Relaxed surfaces of PtMn3B4 (Pmmm)

Miller indices refer to the conventional cell with roughly a = 3.0 Å, b = 3.1 Å, c = 8.2 Å. A slab's termination, or an adsorbate's site, needn't be the most stable one. Unless it was free, the lattice is the bulk crystal's, which may come from another functional.

A (001) slab with Pt2 beyond the crystal's formula (16 B, 12 Mn and 6 Pt atoms), relaxed in r2SCAN:
34
Lattice="3.0142 0 0 0 6.2457 0 0 0 30.4496" pbc="T T F"
Pt 0 0 7.267
Pt 0 3.123 7.267
Mn 1.507 1.561 8.748
Mn 1.507 4.684 8.748
B 0 0 9.431
B 0 3.123 9.431
B 1.507 0 10.318
B 1.507 3.123 10.318
Mn 0 1.561 11.179
Mn 0 4.684 11.179
B 1.507 0 12.046
B 1.507 3.123 12.046
B 0 0 12.956
B 0 3.123 12.956
Mn 1.507 1.561 13.601
Mn 1.507 4.684 13.601
Pt 0 0 15.225
Pt 0 3.123 15.225
Mn 1.507 1.561 16.848
Mn 1.507 4.684 16.848
B 0 0 17.493
B 0 3.123 17.493
B 1.507 0 18.404
B 1.507 3.123 18.404
Mn 0 1.561 19.271
Mn 0 4.684 19.271
B 1.507 0 20.132
B 1.507 3.123 20.132
B 0 0 21.018
B 0 3.123 21.018
Mn 1.507 1.561 21.702
Mn 1.507 4.684 21.702
Pt 0 0 23.183
Pt 0 3.123 23.183

A (001) slab with B4Mn2 beyond the crystal's formula (28 B, 20 Mn and 6 Pt atoms), relaxed in r2SCAN:
54
Lattice="3.0142 0 0 0 12.4914 0 0 0 30.4496" pbc="T T F"
Pt 0 3.119 7.396
Mn 1.507 1.414 8.796
Mn 1.507 4.833 8.784
B 0 3.123 9.486
B 0 6.184 9.538
B 0 0.066 9.555
B 1.507 6.427 10.234
B 1.507 3.127 10.347
B 1.507 12.316 10.251
Mn 0 7.716 11.241
Mn 0 1.566 11.268
Mn 0 4.689 11.257
Mn 0 11.022 11.258
B 1.507 9.369 11.868
B 1.507 6.249 12.047
B 1.507 0.002 12.066
B 1.507 3.131 12.082
B 0 9.364 12.764
B 0 0.008 12.98
B 0 3.133 12.98
B 0 6.244 12.974
Mn 1.507 4.714 13.64
Mn 1.507 7.875 13.555
Mn 1.507 10.85 13.595
Mn 1.507 1.56 13.659
Pt 0 3.171 15.239
Pt 0 6.311 15.217
Pt 0 9.306 15.23
Pt 0 12.445 15.208
Mn 1.507 1.565 16.788
Mn 1.507 10.903 16.807
Mn 1.507 4.767 16.851
Mn 1.507 7.742 16.892
B 0 3.117 17.467
B 0 9.373 17.473
B 0 12.483 17.467
B 0 6.253 17.683
B 1.507 3.123 18.38
B 1.507 9.368 18.4
B 1.507 12.486 18.365
B 1.507 6.247 18.578
Mn 0 1.559 19.178
Mn 0 4.595 19.189
Mn 0 7.9 19.206
Mn 0 10.927 19.19
B 1.507 12.49 20.1
B 1.507 3.301 20.195
B 1.507 9.19 20.213
B 0 3.06 20.892
B 0 9.433 20.908
B 0 0.003 20.96
Mn 1.507 1.711 21.651
Mn 1.507 10.783 21.663
Pt 0 0.006 23.051

A (001) slab with B16Mn10 beyond the crystal's formula (32 B, 22 Mn and 4 Pt atoms), relaxed in r2SCAN:
58
Lattice="3.0142 0 0 0 12.4914 0 0 0 27.2163" pbc="T T F"
Mn 1.507 1.532 7.211
Mn 1.507 7.836 7.211
Mn 1.507 10.93 7.192
B 0 9.379 7.81
B 0 12.481 7.81
B 0 2.927 7.861
B 0 6.442 7.861
B 1.507 3.196 8.579
B 1.507 6.173 8.579
B 1.507 9.386 8.745
B 1.507 12.474 8.745
Mn 0 4.684 9.427
Mn 0 1.513 9.636
Mn 0 7.855 9.636
Mn 0 10.93 9.596
B 1.507 3.129 10.368
B 1.507 6.24 10.368
B 1.507 9.384 10.477
B 1.507 12.476 10.477
B 0 3.142 11.272
B 0 6.227 11.272
B 0 9.383 11.385
B 0 12.477 11.385
Mn 1.507 4.684 11.924
Mn 1.507 1.58 12.005
Mn 1.507 7.789 12.005
Mn 1.507 10.93 12.034
Pt 0 3.129 13.579
Pt 0 6.24 13.579
Pt 0 9.374 13.638
Pt 0 12.486 13.638
Mn 1.507 1.543 15.213
Mn 1.507 4.684 15.184
Mn 1.507 7.825 15.213
Mn 1.507 10.93 15.294
B 0 3.137 15.832
B 0 6.232 15.832
B 0 9.388 15.945
B 0 12.472 15.945
B 1.507 3.139 16.741
B 1.507 6.23 16.741
B 1.507 9.374 16.85
B 1.507 12.486 16.85
Mn 0 1.609 17.582
Mn 0 4.684 17.622
Mn 0 7.759 17.582
Mn 0 10.93 17.79
B 1.507 3.14 18.473
B 1.507 6.229 18.473
B 1.507 9.442 18.638
B 1.507 12.418 18.638
B 0 0.196 19.357
B 0 3.133 19.408
B 0 6.236 19.408
B 0 9.173 19.357
Mn 1.507 1.591 20.007
Mn 1.507 4.684 20.025
Mn 1.507 7.778 20.007

A (001) slab (32 B, 24 Mn and 8 Pt atoms), relaxed in r2SCAN:
64
Lattice="3.0142 0 0 0 12.4914 0 0 0 30.4496" pbc="T T F"
Pt 0 0.042 7.303
Pt 0 3.081 7.303
Mn 1.507 4.836 8.692
Mn 1.507 10.778 8.692
Mn 1.507 1.561 8.785
Mn 1.507 7.807 8.787
B 0 3.217 9.414
B 0 6.318 9.413
B 0 9.297 9.413
B 0 12.397 9.414
B 1.507 3.18 10.29
B 1.507 6.279 10.337
B 1.507 9.335 10.337
B 1.507 12.434 10.29
Mn 0 1.561 11.158
Mn 0 4.729 11.166
Mn 0 7.807 11.226
Mn 0 10.886 11.166
B 1.507 3.14 12.021
B 1.507 12.475 12.021
B 1.507 6.253 12.07
B 1.507 9.361 12.07
B 0 3.13 12.935
B 0 12.484 12.935
B 0 6.246 12.974
B 0 9.368 12.974
Mn 1.507 1.561 13.566
Mn 1.507 4.669 13.607
Mn 1.507 7.807 13.642
Mn 1.507 10.946 13.607
Pt 0 0.032 15.225
Pt 0 3.09 15.225
Pt 0 6.222 15.225
Pt 0 9.393 15.225
Mn 1.507 4.669 16.842
Mn 1.507 7.807 16.808
Mn 1.507 10.946 16.842
Mn 1.507 1.561 16.884
B 0 3.131 17.515
B 0 6.246 17.476
B 0 9.368 17.476
B 0 12.484 17.515
B 1.507 3.14 18.429
B 1.507 6.253 18.379
B 1.507 9.361 18.379
B 1.507 12.475 18.429
Mn 0 7.807 19.223
Mn 0 1.561 19.291
Mn 0 4.729 19.284
Mn 0 10.886 19.284
B 1.507 6.279 20.113
B 1.507 9.335 20.113
B 1.507 3.18 20.159
B 1.507 12.434 20.159
B 0 3.217 21.036
B 0 6.318 21.037
B 0 9.297 21.037
B 0 12.397 21.036
Mn 1.507 1.561 21.665
Mn 1.507 7.807 21.663
Mn 1.507 4.836 21.757
Mn 1.507 10.778 21.757
Pt 0 0.042 23.147
Pt 0 3.081 23.147

A (001) slab with B8Mn6 beyond the crystal's formula (32 B, 24 Mn and 6 Pt atoms), relaxed in r2SCAN:
62
Lattice="3.0142 0 0 0 12.4914 0 0 0 30.4496" pbc="T T F"
Pt 0 3.122 7.298
Mn 1.507 1.424 8.711
Mn 1.507 4.821 8.711
Mn 1.507 7.848 8.786
Mn 1.507 10.891 8.786
B 0 3.123 9.389
B 0 6.335 9.397
B 0 9.369 9.412
B 0 12.402 9.398
B 1.507 3.122 10.254
B 1.507 6.292 10.321
B 1.507 9.369 10.346
B 1.507 12.446 10.323
Mn 0 1.524 11.148
Mn 0 4.719 11.148
Mn 0 7.821 11.21
Mn 0 10.919 11.21
B 1.507 3.119 11.993
B 1.507 6.259 12.053
B 1.507 9.372 12.076
B 1.507 12.478 12.055
B 0 3.118 12.906
B 0 6.248 12.959
B 0 9.373 12.981
B 0 12.489 12.968
Mn 1.507 1.566 13.579
Mn 1.507 4.666 13.58
Mn 1.507 7.809 13.636
Mn 1.507 10.942 13.633
Pt 0 0.021 15.243
Pt 0 3.101 15.208
Pt 0 6.222 15.213
Pt 0 9.391 15.239
Mn 1.507 4.671 16.818
Mn 1.507 7.804 16.815
Mn 1.507 1.556 16.873
Mn 1.507 10.947 16.871
B 0 0.003 17.545
B 0 3.123 17.484
B 0 6.24 17.471
B 0 9.365 17.493
B 1.507 3.135 18.397
B 1.507 6.241 18.376
B 1.507 9.353 18.398
B 1.507 0.003 18.458
Mn 0 4.694 19.241
Mn 0 7.792 19.242
Mn 0 1.597 19.303
Mn 0 10.894 19.304
B 1.507 3.167 20.129
B 1.507 6.243 20.106
B 1.507 9.321 20.13
B 1.507 0 20.197
B 0 6.243 21.04
B 0 -0.001 21.062
B 0 3.21 21.053
B 0 9.277 21.054
Mn 1.507 1.697 21.74
Mn 1.507 4.722 21.665
Mn 1.507 7.765 21.666
Mn 1.507 10.792 21.741
Pt 0 -0.001 23.154

A (001) slab with B8Mn4 beyond the crystal's formula (16 B, 10 Mn and 2 Pt atoms), relaxed in r2SCAN:
28
Lattice="3.0142 0 0 0 6.2457 0 0 0 27.2163" pbc="T T F"
Mn 1.507 4.684 7.237
B 0 3.296 7.905
B 0 6.072 7.905
B 1.507 0.101 8.626
B 1.507 3.022 8.626
Mn 0 1.561 9.48
Mn 0 4.684 9.707
B 1.507 0.02 10.414
B 1.507 3.103 10.414
B 0 0.032 11.32
B 0 3.091 11.32
Mn 1.507 1.561 11.962
Mn 1.507 4.684 12.038
Pt 0 0.027 13.607
Pt 0 3.095 13.607
Mn 1.507 4.684 15.177
Mn 1.507 1.561 15.252
B 0 0.031 15.894
B 0 3.092 15.894
B 1.507 0.02 16.8
B 1.507 3.103 16.8
Mn 0 4.684 17.507
Mn 0 1.561 17.733
B 1.507 0.101 18.588
B 1.507 3.022 18.588
B 0 3.296 19.309
B 0 6.073 19.309
Mn 1.507 4.684 19.978
